Relaxed structures: P4/mbm V3B2(100) on Ima2 Sr2In2O5(100)

2 cells of V3B2(100) on 1 of Sr2In2O5(100), with [010] along [001]; the film is strained by +2.1% and +0.9% in the plane and −0.4% along its normal. The learned potential PET-MAD placed the film on the substrate, for up to three pairs of terminations. DFT then relaxed up to 6 Å on each side of the interface, with the rest of the substrate held and the rest of the film rigid, and the same atoms of each slab alone.

The interface (16 B, 12 In, 30 O, 12 Sr and 24 V atoms), relaxed in r2SCAN+rVV10:
94
Lattice="5.8194 0 0 0 6.0588 0 0 0 50.4" pbc="T T F"
O 2.901 3.75 7.622
In 2.843 5.621 7.957
O 2.644 0.558 9.641
O 5.486 2.569 9.833
Sr 3.045 2.961 10.016
Sr 0.003 0.275 10.313
O 1.442 4.578 11.643
O 4.338 4.659 11.655
In 5.775 3.071 11.844
In 2.863 0.038 11.988
O 1.397 1.531 12.192
O 4.327 1.492 12.273
Sr 2.935 3.174 13.609
Sr 0.026 5.915 13.609
O 5.522 3.508 14.103
O 2.612 5.58 14.103
In 3.099 0.377 15.874
O 5.189 0.711 15.874
O 2.279 2.318 15.874
In 0.189 2.652 15.874
O 5.522 3.508 17.646
O 2.612 5.58 17.646
Sr 2.935 3.174 18.14
Sr 0.026 5.915 18.14
O 4.338 1.479 19.57
O 1.429 1.55 19.57
In 2.86 0 19.837
In 5.77 3.029 19.837
O 1.429 4.509 20.105
O 4.338 4.579 20.105
Sr 0.026 0.144 21.535
Sr 2.935 2.885 21.535
O 2.612 0.479 22.029
O 5.522 2.551 22.029
In 0.189 3.407 23.801
O 2.279 3.741 23.801
O 5.189 5.347 23.801
In 3.099 5.682 23.801
O 2.612 0.479 25.572
O 5.522 2.551 25.572
Sr 0.021 0.153 26.015
Sr 2.905 2.894 26.106
O 1.341 4.541 27.365
In 5.761 3.012 27.7
O 4.319 4.534 27.691
In 2.835 6.058 27.723
O 1.418 1.587 28.01
O 4.324 1.499 28.091
Sr 5.815 5.892 29.385
Sr 2.812 3.144 29.689
O 2.439 5.533 29.728
O 0.237 3.45 30.345
In 2.72 0.312 31.556
O 3.941 3.386 32.042
V 0.052 3.383 32.088
V 5.603 0.332 32.66
B 1.391 1.841 32.865
B 1.378 4.884 32.908
V 3.75 1.968 33.326
V 3.765 4.723 33.36
B 0.135 1.881 34.077
B 0.136 4.848 34.102
V 1.841 3.36 34.449
V 1.831 0.33 34.471
V 4.75 0.336 35.245
V 4.74 3.365 35.269
B 3.089 1.841 35.604
B 3.088 4.884 35.609
V 0.815 1.85 36.262
V 0.816 4.876 36.271
B 4.37 1.844 36.882
B 4.37 4.882 36.883
V 2.692 0.335 37.261
V 2.697 3.364 37.266
V 5.605 0.335 38.081
V 5.605 3.364 38.081
B 1.454 1.85 38.464
B 1.454 4.879 38.464
V 3.718 1.849 39.069
V 3.718 4.878 39.069
B 0.17 1.85 39.742
B 0.17 4.88 39.742
V 1.818 0.335 40.109
V 1.818 3.364 40.109
V 4.75 0.336 40.885
V 4.75 3.365 40.885
B 3.011 1.85 41.244
B 3.011 4.879 41.244
V 0.789 1.844 42.03
V 0.789 4.874 42.03
B 4.28 1.849 42.411
B 4.28 4.878 42.411
V 2.827 0.333 42.778
V 2.827 3.362 42.778

The slab of Ima2 Sr2In2O5(100) alone (12 In, 30 O and 12 Sr atoms), relaxed in r2SCAN+rVV10:
54
Lattice="5.8194 0 0 0 6.0588 0 0 0 38.4" pbc="T T F"
O 2.901 3.75 6.975
In 2.843 5.621 7.31
O 2.644 0.558 8.994
O 5.486 2.569 9.186
Sr 3.045 2.961 9.369
Sr 0.003 0.275 9.666
O 1.442 4.578 10.996
O 4.338 4.659 11.008
In 5.775 3.071 11.197
In 2.863 0.038 11.341
O 1.397 1.531 11.546
O 4.327 1.492 11.627
Sr 2.935 3.174 12.962
Sr 0.026 5.915 12.962
O 5.522 3.508 13.456
O 2.612 5.58 13.456
In 3.099 0.377 15.227
O 5.189 0.711 15.227
O 2.279 2.318 15.227
In 0.189 2.652 15.227
O 5.522 3.508 16.999
O 2.612 5.58 16.999
Sr 2.935 3.174 17.493
Sr 0.026 5.915 17.493
O 4.338 1.479 18.924
O 1.429 1.55 18.924
In 2.86 0 19.191
In 5.77 3.029 19.191
O 1.429 4.509 19.458
O 4.338 4.579 19.458
Sr 0.026 0.144 20.889
Sr 2.935 2.885 20.889
O 2.612 0.479 21.382
O 5.522 2.551 21.382
In 0.189 3.407 23.154
O 2.279 3.741 23.154
O 5.189 5.347 23.154
In 3.099 5.682 23.154
O 2.612 0.479 24.925
O 5.522 2.551 24.925
Sr 0.014 0.152 25.393
Sr 2.935 2.89 25.449
O 4.316 4.562 26.803
O 1.401 4.54 26.869
In 2.862 6.04 27.014
In 5.785 2.986 27.204
O 4.355 1.39 27.393
O 1.473 1.507 27.433
Sr 0.013 5.78 28.711
Sr 3.067 3.165 28.962
O 5.479 3.503 29.216
O 2.543 5.477 29.486
In 2.78 0.612 30.96
O 2.981 2.393 31.477

The strained slab of P4/mbm V3B2(100) alone (16 B and 24 V atoms), relaxed in r2SCAN+rVV10:
40
Lattice="5.8194 0 0 0 6.0588 0 0 0 24" pbc="T T F"
V 5.673 0.326 6.886
V 5.673 3.355 6.886
B 1.323 1.841 7.248
B 1.323 4.87 7.249
V 3.687 1.841 7.646
V 3.687 4.87 7.646
B 0.064 1.84 8.442
B 0.064 4.87 8.442
V 1.829 0.326 8.771
V 1.829 3.355 8.771
V 4.705 0.326 9.566
V 4.705 3.355 9.566
B 3.067 1.84 9.931
B 3.067 4.87 9.931
V 0.79 1.841 10.59
V 0.79 4.87 10.59
B 4.343 1.841 11.204
B 4.343 4.87 11.204
V 2.668 0.326 11.587
V 2.668 3.355 11.587
V 5.582 0.326 12.405
V 5.582 3.355 12.405
B 1.431 1.841 12.788
B 1.431 4.87 12.788
V 3.695 1.84 13.393
V 3.695 4.869 13.393
B 0.147 1.841 14.065
B 0.147 4.871 14.065
V 1.795 0.326 14.432
V 1.795 3.355 14.432
V 4.727 0.327 15.209
V 4.727 3.357 15.209
B 2.988 1.841 15.568
B 2.988 4.87 15.568
V 0.766 1.835 16.354
V 0.766 4.865 16.354
B 4.257 1.84 16.735
B 4.257 4.87 16.735
V 2.804 0.324 17.102
V 2.804 3.353 17.102

The interface (16 B, 12 In, 30 O, 12 Sr and 24 V atoms), relaxed in r2SCAN+rVV10:
94
Lattice="5.8194 0 0 0 6.0588 0 0 0 50.4" pbc="T T F"
O 2.901 3.75 7.518
In 2.843 5.621 7.852
O 2.644 0.558 9.536
O 5.486 2.569 9.728
Sr 3.045 2.961 9.912
Sr 0.003 0.275 10.208
O 1.442 4.578 11.538
O 4.338 4.659 11.551
In 5.775 3.071 11.74
In 2.863 0.038 11.883
O 1.397 1.531 12.088
O 4.327 1.492 12.169
Sr 2.935 3.174 13.504
Sr 0.026 5.915 13.504
O 5.522 3.508 13.998
O 2.612 5.58 13.998
In 3.099 0.377 15.77
O 5.189 0.711 15.77
O 2.279 2.318 15.77
In 0.189 2.652 15.77
O 5.522 3.508 17.541
O 2.612 5.58 17.541
Sr 2.935 3.174 18.035
Sr 0.026 5.915 18.035
O 4.338 1.479 19.466
O 1.429 1.55 19.466
In 2.86 0 19.733
In 5.77 3.029 19.733
O 1.429 4.509 20
O 4.338 4.579 20
Sr 0.026 0.144 21.431
Sr 2.935 2.885 21.431
O 2.612 0.479 21.925
O 5.522 2.551 21.925
In 0.189 3.407 23.696
O 2.279 3.741 23.696
O 5.189 5.347 23.696
In 3.099 5.682 23.696
O 2.612 0.479 25.468
O 5.522 2.551 25.468
Sr 0.066 0.148 25.87
Sr 2.913 2.914 26.016
O 1.381 4.548 27.294
O 4.418 4.668 27.328
In 5.752 3.054 27.543
In 2.885 6.055 27.645
O 1.439 1.629 27.952
O 4.307 1.594 28.066
Sr 0.102 5.952 29.228
O 2.506 5.434 29.668
Sr 2.847 2.948 29.751
O 5.074 3.989 30.437
In 3.473 5.815 31.431
O 0.886 2.404 31.689
V 5.558 3.933 32.158
V 5.703 1.097 32.451
B 3.436 4.07 33.141
B 3.384 1.095 33.22
V 1.764 2.604 33.443
V 1.657 5.574 33.533
V 4.625 2.542 34.222
V 4.649 5.569 34.266
B 0.477 1.05 34.614
B 0.471 4.048 34.588
V 2.714 1.031 35.273
V 2.721 4.093 35.257
B 4.991 1.039 35.888
B 5.001 4.064 35.879
V 0.847 2.555 36.279
V 0.836 5.577 36.288
V 3.759 2.555 37.069
V 3.76 5.581 37.067
B 2.083 1.039 37.457
B 2.084 4.069 37.455
V 5.644 1.038 38.093
V 5.644 4.067 38.093
B 3.38 1.04 38.705
B 3.38 4.069 38.705
V 1.688 2.554 39.1
V 1.688 5.584 39.1
V 4.628 2.554 39.883
V 4.628 5.583 39.883
B 0.466 1.039 40.339
B 0.466 4.069 40.339
V 2.729 1.038 40.865
V 2.729 4.067 40.865
B 4.941 1.037 41.562
B 4.941 4.067 41.562
V 0.822 2.554 41.977
V 0.822 5.584 41.977
V 3.616 2.553 42.652
V 3.616 5.582 42.652
B 2.129 1.038 42.877
B 2.129 4.067 42.877

The strained slab of P4/mbm V3B2(100) alone (16 B and 24 V atoms), relaxed in r2SCAN+rVV10:
40
Lattice="5.8194 0 0 0 6.0588 0 0 0 24" pbc="T T F"
V 5.43 1.081 6.786
V 5.691 4.013 6.824
B 3.374 1.017 7.486
B 3.391 4.06 7.479
V 1.712 2.545 7.786
V 1.709 5.561 7.788
V 4.643 2.55 8.511
V 4.643 5.557 8.508
B 0.456 1.025 8.907
B 0.477 4.052 8.934
V 2.692 1.02 9.563
V 2.697 4.057 9.569
B 4.981 1.023 10.198
B 4.983 4.056 10.199
V 0.829 2.538 10.591
V 0.826 5.569 10.59
V 3.751 2.537 11.369
V 3.751 5.57 11.368
B 2.075 1.025 11.76
B 2.076 4.054 11.762
V 5.635 1.024 12.398
V 5.635 4.053 12.398
B 3.371 1.026 13.01
B 3.371 4.055 13.01
V 1.679 2.54 13.405
V 1.679 5.569 13.405
V 4.619 2.54 14.188
V 4.619 5.569 14.188
B 0.457 1.025 14.644
B 0.457 4.054 14.644
V 2.72 1.023 15.17
V 2.72 4.053 15.17
B 4.932 1.023 15.866
B 4.932 4.052 15.866
V 0.812 2.54 16.282
V 0.812 5.569 16.282
V 3.607 2.538 16.957
V 3.607 5.568 16.957
B 2.119 1.024 17.182
B 2.119 4.053 17.182

The interface (16 B, 12 In, 30 O, 12 Sr and 24 V atoms), relaxed in r2SCAN+rVV10:
94
Lattice="5.8194 0 0 0 6.0588 0 0 0 50.4" pbc="T T F"
O 2.901 3.75 7.462
In 2.843 5.621 7.796
O 2.644 0.558 9.48
O 5.486 2.569 9.672
Sr 3.045 2.961 9.856
Sr 0.003 0.275 10.152
O 1.442 4.578 11.482
O 4.338 4.659 11.495
In 5.775 3.071 11.684
In 2.863 0.038 11.827
O 1.397 1.531 12.032
O 4.327 1.492 12.113
Sr 2.935 3.174 13.448
Sr 0.026 5.915 13.448
O 5.522 3.508 13.942
O 2.612 5.58 13.942
In 3.099 0.377 15.714
O 5.189 0.711 15.714
O 2.279 2.318 15.714
In 0.189 2.652 15.714
O 5.522 3.508 17.485
O 2.612 5.58 17.485
Sr 2.935 3.174 17.979
Sr 0.026 5.915 17.979
O 4.338 1.479 19.41
O 1.429 1.55 19.41
In 2.86 0 19.677
In 5.77 3.029 19.677
O 1.429 4.509 19.944
O 4.338 4.579 19.944
Sr 0.026 0.144 21.375
Sr 2.935 2.885 21.375
O 2.612 0.479 21.869
O 5.522 2.551 21.869
In 0.189 3.407 23.64
O 2.279 3.741 23.64
O 5.189 5.347 23.64
In 3.099 5.682 23.64
O 2.612 0.479 25.412
O 5.522 2.551 25.412
Sr 0.025 0.131 25.896
Sr 2.947 2.887 25.921
O 1.418 4.529 27.147
In 5.817 3.029 27.45
O 4.386 4.553 27.547
In 2.856 0.002 27.605
O 4.391 1.498 27.923
O 1.465 1.637 27.923
Sr 0.026 5.975 29.426
Sr 3.025 3.148 29.485
O 2.4 5.492 29.59
O 4.771 4.224 30.912
In 3.082 0.232 31.352
O 1.924 3.218 31.691
B 0.881 0.006 32.511
B 0.91 2.974 32.496
V 5.059 4.541 32.603
V 5.123 1.391 32.842
V 2.193 4.494 33.518
V 2.237 1.461 33.579
B 3.907 2.978 33.947
B 3.906 5.97 33.96
V 0.3 2.978 34.515
V 0.314 6.021 34.597
B 2.585 2.989 35.155
B 2.585 6 35.163
V 4.241 1.457 35.592
V 4.246 4.487 35.577
V 1.348 4.491 36.349
V 1.365 1.463 36.359
B 5.501 2.972 36.75
B 5.493 6.002 36.77
V 3.221 2.975 37.38
V 3.217 6.002 37.381
B 0.968 2.977 38.014
B 0.968 6.006 38.014
V 5.111 1.461 38.395
V 5.111 4.491 38.395
V 2.204 1.461 39.191
V 2.204 4.49 39.191
B 3.867 2.976 39.584
B 3.867 6.005 39.584
V 0.331 2.974 40.206
V 0.331 6.003 40.206
B 2.547 2.975 40.884
B 2.547 6.004 40.884
V 4.204 1.459 41.252
V 4.204 4.489 41.252
V 1.302 1.458 41.99
V 1.302 4.488 41.99
B 5.496 2.974 42.285
B 5.496 6.004 42.285
V 3.437 2.971 42.96
V 3.437 6 42.96

The strained slab of P4/mbm V3B2(100) alone (16 B and 24 V atoms), relaxed in r2SCAN+rVV10:
40
Lattice="5.8194 0 0 0 6.0588 0 0 0 24" pbc="T T F"
B 0.978 2.968 6.785
B 0.978 5.998 6.785
V 5.296 1.454 7.048
V 5.296 4.483 7.048
V 2.254 1.454 7.707
V 2.254 4.483 7.707
B 3.955 2.968 8.127
B 3.955 5.998 8.127
V 0.337 2.968 8.817
V 0.337 5.998 8.817
B 2.623 2.968 9.345
B 2.623 5.998 9.345
V 4.272 1.454 9.808
V 4.272 4.483 9.808
V 1.403 1.454 10.579
V 1.403 4.483 10.579
B 5.522 2.968 10.991
B 5.522 5.998 10.991
V 3.25 2.968 11.601
V 3.25 5.998 11.601
B 1 2.969 12.236
B 1 5.998 12.236
V 5.143 1.454 12.618
V 5.143 4.483 12.618
V 2.236 1.454 13.414
V 2.236 4.483 13.414
B 3.899 2.968 13.806
B 3.899 5.998 13.806
V 0.363 2.966 14.429
V 0.363 5.995 14.429
B 2.579 2.967 15.106
B 2.579 5.996 15.106
V 4.236 1.452 15.474
V 4.236 4.481 15.474
V 1.334 1.451 16.212
V 1.334 4.48 16.212
B 5.528 2.967 16.508
B 5.528 5.996 16.508
V 3.469 2.963 17.183
V 3.469 5.993 17.183
